Relaxed surfaces of La2Mn3Cu9As7 (P-6)

Miller indices refer to the conventional cell with roughly a = 9.9 Å, c = 4.0 Å. A slab's termination, or an adsorbate's site, needn't be the most stable one. Unless it was free, the lattice is the bulk crystal's, which may come from another functional.

A (10-10) slab (14 As, 18 Cu, 4 La and 6 Mn atoms, net moment 9.6 μB), relaxed in r2SCAN with the first 18 atoms held:
42
Lattice="4.0299 0 0 0 9.8996 0 0 0 31.3657" pbc="T T F"
Mn 0 8.219 12.272
Mn 0 1.538 12.42
As 2.015 3.57 12.377
Cu 2.015 9.716 13.827
As 2.015 7.252 14.023
La 0 4.934 14.26
Cu 2.015 2.319 14.498
As 0 0.937 14.948
Cu 0 8.334 14.97
As 2.015 3.982 16.396
Cu 2.015 6.45 16.409
Cu 0 2.62 16.86
La 2.015 9.885 17.121
As 0 7.536 17.378
Mn 0 5.042 18.081
Cu 2.015 2.915 18.622
Cu 2.015 7.118 18.916
As 0 1.377 19.034
As 2.015 8.708 7.747
Cu 2.015 1.226 8.132
Cu 0 7.653 8.514
As 0 2.641 8.556
La 2.015 5.009 8.645
Mn 0 0.127 9.466
Cu 2.015 7.944 10.105
Cu 2.015 2.209 10.37
As 0 6.26 10.502
Cu 0 3.744 10.862
As 2.015 0.021 11.427
Cu 2.015 6.06 11.88
Cu 0 8.745 19.533
As 2.015 4.931 19.962
Cu 2.015 1.284 20.573
Mn 0 3.298 20.79
As 2.015 8.618 20.891
Mn 0 6.39 21.035
Cu 2.015 4.732 22.393
La 0 0.008 22.649
Cu 2.015 7.134 22.779
As 2.015 2.29 22.864
Cu 0 3.601 23.307
As 0 6.065 23.603

A (10-10) slab (14 As, 18 Cu, 4 La and 6 Mn atoms, net moment 9.5 μB), relaxed in r2SCAN with the first 18 atoms held:
42
Lattice="4.0299 0 0 0 9.8996 0 0 0 31.3844" pbc="T T F"
Mn 0 5.042 12.074
Cu 2.015 2.915 12.615
Cu 2.015 7.118 12.909
As 0 1.377 13.027
Cu 0 8.78 13.54
As 2.015 4.93 13.969
Cu 2.015 1.084 14.444
Mn 0 3.256 14.841
As 2.015 8.506 14.946
Mn 0 6.474 14.989
Cu 2.015 4.752 16.396
As 2.015 2.289 16.592
La 0 9.87 16.829
Cu 2.015 7.255 17.066
Cu 0 3.37 17.539
As 0 5.873 17.516
Cu 2.015 1.487 18.978
As 2.015 8.918 18.965
As 2.015 7.285 7.932
Cu 2.015 9.717 8.108
La 0 5.143 8.432
As 0 1.024 8.778
Cu 0 8.37 8.755
Cu 2.015 2.286 8.877
Cu 2.015 6.568 10.339
As 2.015 4.071 10.422
Cu 0 2.558 10.822
La 2.015 9.843 11.134
As 0 7.54 11.366
Cu 0 7.547 19.466
La 2.015 4.907 19.665
As 0 2.576 19.962
Mn 0 0.093 20.614
Cu 2.015 7.889 21.224
Cu 2.015 2.188 21.502
As 0 6.329 21.636
Cu 0 3.885 22.147
As 2.015 0 22.723
Cu 2.015 5.497 22.692
Mn 0 8.409 22.999
Mn 0 1.64 23.351
As 2.015 3.395 23.712

A (21-30) slab (28 As, 36 Cu, 8 La and 12 Mn atoms, net moment 18 μB), relaxed in r2SCAN with the first 32 atoms held:
84
Lattice="4.0299 0 0 0 26.2158 0 0 0 28.1405" pbc="T T F"
La 0 -0.001 11.68
Cu 0 18.179 11.718
Cu 0 22.765 12.132
Mn 0 3.785 12.326
As 0 9.292 12.502
As 2.015 17.051 12.602
As 2.015 24.099 12.672
As 2.015 5.622 12.761
As 0 13.379 12.823
As 2.015 1.908 13.018
As 0 20.402 12.963
Cu 2.015 7.97 13.392
Cu 2.015 14.718 13.387
Cu 2.015 21.835 13.658
La 2.015 11.237 13.844
Cu 2.015 19.254 13.842
Cu 2.015 25.956 14.297
Cu 0 2.107 14.441
Cu 2.015 3.9 14.481
Mn 0 6.122 14.543
Mn 0 23.798 14.64
La 0 16.851 14.918
Cu 0 8.814 14.956
Cu 0 13.4 15.37
Mn 0 20.637 15.564
As 0 26.144 15.74
As 2.015 7.687 15.84
As 2.015 14.734 15.911
As 2.015 22.473 16
As 0 4.014 16.062
As 0 11.038 16.202
As 2.015 18.76 16.256
Cu 2.015 19.556 7.953
Cu 0 20.84 8.013
Cu 2.015 22.155 8.162
Mn 0 24.991 8.431
Mn 0 16.237 8.668
La 0 9.332 8.831
Cu 0 1.447 8.999
As 2.015 0.168 9.107
As 0 18.63 9.146
Cu 0 5.985 9.199
As 2.015 7.226 9.236
As 2.015 14.914 9.304
Mn 0 13.262 9.469
As 0 22.775 9.537
As 0 3.659 9.673
As 2.015 11.366 9.662
Cu 2.015 17.309 10.137
Cu 2.015 24.101 10.125
Cu 2.015 4.946 10.43
Cu 2.015 2.402 10.558
La 2.015 20.585 10.675
Cu 2.015 9.016 11.074
Cu 0 11.425 11.268
Cu 2.015 13.313 11.263
Mn 0 15.521 11.38
Mn 0 6.908 11.569
Cu 2.015 5.358 16.706
Cu 2.015 24.829 16.703
La 2.015 1.925 17.042
Cu 2.015 9.866 17.045
Cu 2.015 12.458 16.95
Cu 2.015 16.66 17.436
Cu 2.015 20.7 17.608
Cu 0 18.876 17.683
Mn 0 23.095 17.865
Mn 0 14.076 18.027
La 0 7.557 18.323
Cu 0 25.733 18.293
Cu 0 4.148 18.688
Mn 0 11.154 19.015
As 2.015 5.374 19.18
As 0 16.58 19.202
As 2.015 24.483 19.173
As 2.015 12.874 19.387
Cu 2.015 15.25 19.397
As 0 1.766 19.544
As 2.015 9.587 19.451
As 0 20.82 19.466
Cu 2.015 22.146 19.521
Cu 2.015 0.509 19.83
Cu 2.015 3.077 19.838
La 2.015 18.654 19.979

A (20-21) slab (28 As, 36 Cu, 8 La and 12 Mn atoms, net moment 19.5 μB), relaxed in r2SCAN with the first 33 atoms held:
84
Lattice="9.8996 0 0 -4.9635 11.7689 0 0 0 27.4983" pbc="T T F"
As 4.942 11.745 11.684
Mn -0.106 2.737 11.854
Cu -1.111 11.399 12.009
Cu -1.514 5.336 12.178
As 0.954 5.345 12.169
La 0.003 8.281 12.174
As 1.366 11.033 12.353
As 3.559 2.043 12.507
As 3.999 7.78 12.645
La 4.951 4.817 12.665
Cu 6.502 7.764 12.66
Cu 6.055 1.669 12.858
Cu 5.12 9.977 13.346
As -2.316 9.834 13.48
Mn 1.68 0.721 13.749
Cu 2.021 3.723 13.693
Cu 2.617 9.488 13.805
Mn 8.362 0.613 13.85
Cu 7.717 3.508 13.895
Cu 2.316 6.387 13.955
As 7.299 6.009 14.31
As 0.006 2.736 14.62
Mn -0.106 5.497 14.791
Cu 3.852 2.39 14.945
Cu -1.514 8.095 15.114
As 0.954 8.105 15.105
La 0.003 11.041 15.111
As 6.33 2.024 15.29
As 3.559 4.802 15.444
La 4.951 7.577 15.602
Cu -3.398 10.524 15.597
As 3.999 10.54 15.582
Cu 6.055 4.429 15.795
Cu -2.995 10.155 8.319
As 7.218 0.528 8.361
Mn 3.41 7.165 8.413
Cu 2.81 9.965 8.386
Cu 2.167 0.824 8.481
As 4.967 9.059 8.631
As 0.935 2.661 8.975
Mn 4.688 11.753 9.008
As 1.29 8.223 9.212
Cu -1.051 8.766 9.325
Cu 8.505 2.332 9.394
La 0.023 5.462 9.38
As 3.98 5 9.504
As -1.278 11.143 9.485
La 5.02 2.095 9.685
Cu 1.062 10.67 9.923
Cu 6.33 5.133 9.971
As -2.296 7.065 10.465
Cu 5.134 7.358 10.457
Cu 7.668 0.634 10.937
Cu 1.98 1.101 10.921
Cu 2.319 3.65 10.899
Cu 2.601 6.703 10.874
Mn -3.263 9.761 10.877
Mn 3.413 9.638 10.953
As 7.323 3.295 11.265
Cu 0.076 0.995 16.321
As 2.601 0.813 16.418
Cu 2.039 6.488 16.625
Mn 8.402 3.367 16.698
Mn 1.741 3.614 16.71
Cu -2.264 6.278 16.845
Cu 7.531 0.479 16.889
Cu 2.302 9.162 16.906
As -2.703 8.766 17.428
As -0.084 5.575 17.541
Mn -0.142 8.348 17.546
Cu -1.454 10.769 17.737
Cu 3.878 5.099 17.926
La 4.927 2.007 18.076
As 0.916 10.784 18.165
As 6.252 4.779 18.267
Cu 1.511 1.598 18.354
Cu 5.712 7.065 18.398
La 4.753 10.292 18.451
As 3.383 7.624 18.564
As 9.01 1.401 18.79
Cu 0.263 3.615 18.879
Cu 7.736 3.279 19.136
Mn 1.784 5.81 19.254
As 2.656 3.471 19.422

A (11-21) slab (28 As, 36 Cu, 8 La and 12 Mn atoms, net moment 19.6 μB), relaxed in r2SCAN with the first 31 atoms held:
84
Lattice="10.6968 0 0 3.0753 10.2364 0 0 0 28.7822" pbc="T T F"
Cu 4.471 4.762 12.248
Cu 10.817 5.377 12.331
Cu 8.304 7.216 12.506
Cu 4.01 7.824 12.621
Mn 6.242 9.384 12.685
Cu 6.651 1.103 13.1
As 2.441 5.882 13.128
As 2.306 1.693 13.202
La 11.49 8.516 13.204
Cu 0.441 0.137 13.313
Mn 10.673 3.078 13.763
As 5.635 3.247 13.804
As 8.547 9.273 13.878
As 9.054 5.382 14.069
As 8.952 1.183 14.166
Cu 4.334 1.255 14.474
Mn 3.023 3.89 14.713
La 6.142 6.131 14.764
Cu 7.92 3.336 14.855
As 4.506 8.734 14.865
Cu 11.334 5.729 14.95
Cu 2.953 6.805 15.372
Cu 9.299 7.419 15.455
Cu 6.786 9.258 15.631
Cu 13.189 9.867 15.745
Mn 1.648 1.191 15.81
Cu 5.133 3.145 16.225
La 6.897 0.322 16.329
As 11.485 3.736 16.327
As 11.619 7.924 16.252
Cu 9.62 2.18 16.438
As 1.278 1.707 7.408
As 7.544 4.791 8.473
La 9.267 2.174 8.581
Cu 4.03 10.095 8.765
Cu 3.177 1.483 8.871
Cu 1.502 3.206 9.26
Cu 6.083 3.041 9.388
Cu 9.592 5.15 9.639
Cu 5.573 5.519 9.72
Mn 7.629 7.207 9.742
As 3.835 3.818 9.772
As 6.865 9.769 10.016
La 2.28 6.402 10.164
Cu 5.024 8.299 10.317
Cu 11.19 9.323 10.257
As 7.122 1.204 10.573
As 10.078 7.242 10.649
As 2.844 9.323 10.739
Mn 1.498 1.045 10.887
As 10.585 3.357 10.984
Mn 4.528 1.764 11.345
Cu 8.859 9.476 11.37
Cu 9.407 1.221 11.704
La 7.686 4.032 11.738
Cu 2.25 3.66 11.779
As 5.996 6.659 11.783
Mn 9.175 5.074 16.876
As 4.104 5.312 16.855
As 3.939 1.016 17.089
As 7.492 7.407 17.174
As 7.41 3.165 17.284
Cu 2.818 3.48 17.689
Mn 12.339 6.059 17.871
Cu 6.249 5.349 17.981
Cu 9.868 7.62 17.992
La 4.602 8.193 18.034
As 10.59 0.565 18.096
Cu 12.137 8.926 18.522
Cu 7.994 9.397 18.454
Cu 2.115 1.299 18.602
Cu 8.48 1.491 18.786
Mn 10.903 3.181 18.871
Cu 8.019 4.142 19.38
Cu 3.848 5.211 19.423
La 5.335 2.392 19.513
As 9.966 5.53 19.473
As 10.024 9.93 19.618
Mn 7.784 6.881 19.703
As 2.673 7.344 20.114
As 2.492 3.084 20.178
Cu 12.19 5.214 20.294
Mn 10.92 7.692 20.449
As 6.1 5.236 20.455
